Relaxed crystal structures

P2S3 (C2/m), relaxed in r2SCAN+rVV10:
{"group": "C2/m", "cell": {"a": 13.168, "b": 3.375, "c": 9.107, "beta": 92.05}, "sites": [["P", "4i", 0.102, 0, 0.4073], ["P", "4i", 0.2944, 0, 0.869], ["S", "4i", 0.1449, 0, 0.9573], ["S", "4i", 0.2497, 0, 0.3177], ["S", "4i", 0.4728, 0, 0.714]]}

P2Se3 (C2/m), relaxed in r2SCAN+rVV10:
{"group": "C2/m", "cell": {"a": 13.554, "b": 3.571, "c": 9.426, "beta": 91.19}, "sites": [["P", "4i", 0.107, 0, 0.4123], ["P", "4i", 0.2929, 0, 0.8639], ["Se", "4i", 0.1365, 0, 0.9716], ["Se", "4i", 0.262, 0, 0.3231], ["Se", "4i", 0.469, 0, 0.7175]]}

P2Te3 (C2/m), relaxed in r2SCAN+rVV10:
{"group": "C2/m", "cell": {"a": 14.577, "b": 3.866, "c": 9.881, "beta": 91.44}, "sites": [["P", "4i", 0.1132, 0, 0.4209], ["P", "4i", 0.2919, 0, 0.8588], ["Te", "4i", 0.133, 0, 0.9767], ["Te", "4i", 0.2712, 0, 0.3264], ["Te", "4i", 0.4633, 0, 0.7172]]}
